Relaxed structures from a DFT study of the reaction AlCH3(g) + H* → AlH(CH3)* (insertion in a surface bond) at a surface Si atom on H-covered 4H-SiC(0001)

They can include metastable forms and reference structures, such as a clean host or a free molecule. Learned potentials proposed many of the starting structures, and made any amorphous part.

A slab (AlC49H27Si48), relaxed in r2SCAN+rVV10 with the first 36 atoms held:
125
Lattice="10.6518 0 0 -5.3259 9.2247 0 0 0 27.5" pbc="T T F"
H 1.775 0 6
H 7.101 0 6
H -0.888 1.538 6
H 4.438 1.538 6
H 1.775 3.075 6
H 7.101 3.075 6
H -0.888 4.612 6
H 4.438 4.612 6
H -3.551 6.15 6
H 1.775 6.15 6
H -0.888 7.687 6
H 4.438 7.687 6
C 1.775 0 7.08
C 7.101 0 7.08
C -0.888 1.538 7.08
C 4.438 1.538 7.08
C 1.775 3.075 7.08
C 7.101 3.075 7.08
C -0.888 4.612 7.08
C 4.438 4.612 7.08
C -3.551 6.15 7.08
C 1.775 6.15 7.08
C -0.888 7.687 7.08
C 4.438 7.687 7.08
Si 3.551 0 7.707
Si 8.877 0 7.707
Si 0.888 1.538 7.707
Si 6.213 1.538 7.707
Si -1.775 3.075 7.707
Si 3.551 3.075 7.707
Si 0.888 4.612 7.707
Si 6.213 4.612 7.707
Si -1.775 6.15 7.707
Si 3.551 6.15 7.707
Si -4.438 7.687 7.707
Si 0.888 7.687 7.707
C 3.551 0 9.589
C 8.876 0 9.589
C 0.888 1.538 9.589
C 6.213 1.538 9.589
C -1.775 3.075 9.589
C 3.551 3.075 9.589
C 0.888 4.612 9.589
C 6.213 4.612 9.589
C -1.775 6.15 9.589
C 3.55 6.15 9.589
C -4.438 7.687 9.589
C 0.887 7.687 9.589
Si 0 0 10.222
Si 5.326 0 10.223
Si 2.663 1.538 10.223
Si 7.989 1.538 10.223
Si 0 3.075 10.223
Si 5.326 3.075 10.223
Si -2.663 4.612 10.223
Si 2.663 4.612 10.223
Si 0 6.15 10.223
Si 5.326 6.149 10.222
Si -2.663 7.687 10.222
Si 2.663 7.687 10.223
C 0 0 12.112
C 5.326 0 12.113
C 2.663 1.538 12.113
C 7.989 1.538 12.112
C 0 3.075 12.113
C 5.326 3.075 12.113
C -2.663 4.612 12.113
C 2.662 4.612 12.112
C 0 6.15 12.113
C 5.325 6.149 12.112
C -2.663 7.687 12.112
C 2.663 7.687 12.113
Si 3.551 0 12.74
Si 8.876 0 12.74
Si 0.887 1.538 12.738
Si 6.213 1.538 12.741
Si -1.776 3.075 12.741
Si 3.55 3.075 12.741
Si 0.887 4.613 12.741
Si 6.213 4.612 12.742
Si -1.775 6.15 12.74
Si 3.55 6.149 12.74
Si -4.439 7.687 12.737
Si 0.887 7.687 12.741
C 3.551 0 14.626
C 8.876 0 14.624
C 0.887 1.538 14.624
C 6.214 1.538 14.625
C -1.775 3.075 14.626
C 3.55 3.076 14.626
C 0.887 4.612 14.626
C 6.213 4.612 14.627
C -1.776 6.15 14.625
C 3.55 6.15 14.624
C 0.888 7.687 14.626
C 6.212 7.686 14.623
Si 1.774 -0.001 15.228
Si 7.101 0 15.246
Si 4.439 1.539 15.249
Si 9.763 1.537 15.243
Si 1.776 3.075 15.244
Si 7.101 3.074 15.246
Si -0.888 4.612 15.245
Si 4.437 4.613 15.246
Si -3.55 6.15 15.243
Si 1.775 6.15 15.245
Si -0.888 7.686 15.246
Si 4.436 7.687 15.244
H 1.777 0 16.731
H 7.101 0.001 16.736
H -0.883 1.536 16.735
H 4.438 1.539 16.738
H 1.774 3.069 16.736
H 7.104 3.072 16.737
H -0.89 4.614 16.736
H 4.438 4.616 16.737
H 1.777 6.149 16.736
H -3.549 6.158 16.735
H -0.893 7.686 16.737
H 4.435 7.687 16.732
H 5.686 7.56 18.887
H 5.081 9.213 18.904
Al -2.97 9.215 19.19
C -4.831 8.542 19.358
H 5.546 8.429 20.414

A slab (AlC49H27Si48), relaxed in r2SCAN+rVV10 with the first 36 atoms held:
125
Lattice="10.6518 0 0 -5.3259 9.2247 0 0 0 27.5" pbc="T T F"
H 1.775 0 6
H 7.101 0 6
H -0.888 1.538 6
H 4.438 1.538 6
H 1.775 3.075 6
H 7.101 3.075 6
H -0.888 4.612 6
H 4.438 4.612 6
H -3.551 6.15 6
H 1.775 6.15 6
H -0.888 7.687 6
H 4.438 7.687 6
C 1.775 0 7.08
C 7.101 0 7.08
C -0.888 1.538 7.08
C 4.438 1.538 7.08
C 1.775 3.075 7.08
C 7.101 3.075 7.08
C -0.888 4.612 7.08
C 4.438 4.612 7.08
C -3.551 6.15 7.08
C 1.775 6.15 7.08
C -0.888 7.687 7.08
C 4.438 7.687 7.08
Si 3.551 0 7.707
Si 8.877 0 7.707
Si 0.888 1.538 7.707
Si 6.213 1.538 7.707
Si -1.775 3.075 7.707
Si 3.551 3.075 7.707
Si 0.888 4.612 7.707
Si 6.213 4.612 7.707
Si -1.775 6.15 7.707
Si 3.551 6.15 7.707
Si -4.438 7.687 7.707
Si 0.888 7.687 7.707
C 3.551 0 9.589
C 8.876 0 9.589
C 0.888 1.537 9.589
C 6.213 1.538 9.589
C -1.775 3.075 9.589
C 3.551 3.075 9.589
C 0.888 4.612 9.589
C 6.213 4.612 9.589
C -1.775 6.15 9.588
C 3.551 6.15 9.589
C -4.438 7.687 9.589
C 0.888 7.687 9.589
Si 0 0 10.223
Si 5.326 0 10.223
Si 2.663 1.538 10.223
Si 7.989 1.538 10.223
Si 0 3.075 10.223
Si 5.326 3.075 10.223
Si -2.663 4.612 10.223
Si 2.663 4.612 10.223
Si 0 6.15 10.222
Si 5.326 6.15 10.223
Si -2.663 7.687 10.223
Si 2.663 7.687 10.223
C 0 0 12.113
C 5.326 0 12.113
C 2.663 1.538 12.113
C 7.988 1.538 12.112
C 0 3.075 12.112
C 5.326 3.075 12.113
C -2.663 4.613 12.113
C 2.663 4.613 12.113
C 0 6.15 12.112
C 5.326 6.15 12.113
C -2.663 7.688 12.112
C 2.663 7.687 12.112
Si 3.55 0 12.741
Si 8.876 0.001 12.74
Si 0.887 1.537 12.741
Si 6.214 1.538 12.741
Si -1.776 3.075 12.74
Si 3.55 3.075 12.741
Si 0.887 4.612 12.738
Si 6.213 4.613 12.742
Si -1.776 6.15 12.74
Si 3.551 6.15 12.74
Si -4.438 7.688 12.741
Si 0.888 7.688 12.738
C 3.551 0 14.626
C 8.876 0.001 14.624
C 0.887 1.538 14.627
C 6.214 1.537 14.627
C -1.776 3.075 14.624
C 3.55 3.075 14.626
C 0.887 4.611 14.624
C 6.213 4.613 14.627
C -1.776 6.15 14.624
C 3.55 6.151 14.627
C -4.437 7.688 14.622
C 0.887 7.688 14.625
Si 7.103 0 15.244
Si 4.438 1.537 15.245
Si 9.763 1.538 15.245
Si 1.776 3.075 15.244
Si 7.101 3.075 15.246
Si -0.89 4.612 15.244
Si 4.438 4.612 15.247
Si 1.774 6.149 15.229
Si -3.551 6.151 15.246
Si -0.888 7.687 15.243
Si 4.441 7.69 15.246
Si -3.551 9.224 15.245
H 4.437 1.538 16.736
H 9.761 1.536 16.735
H 1.776 3.082 16.736
H 7.102 3.074 16.737
H -0.892 4.612 16.733
H 4.43 4.614 16.739
H 1.776 6.15 16.733
H -3.549 6.154 16.736
H -0.884 7.686 16.735
H 4.441 7.691 16.736
H -3.55 9.222 16.736
H 1.777 9.216 16.736
H 0.368 4.446 18.917
H -0.285 6.081 18.941
Al 2.325 6.153 19.188
C 0.484 5.433 19.38
H 0.235 5.317 20.442
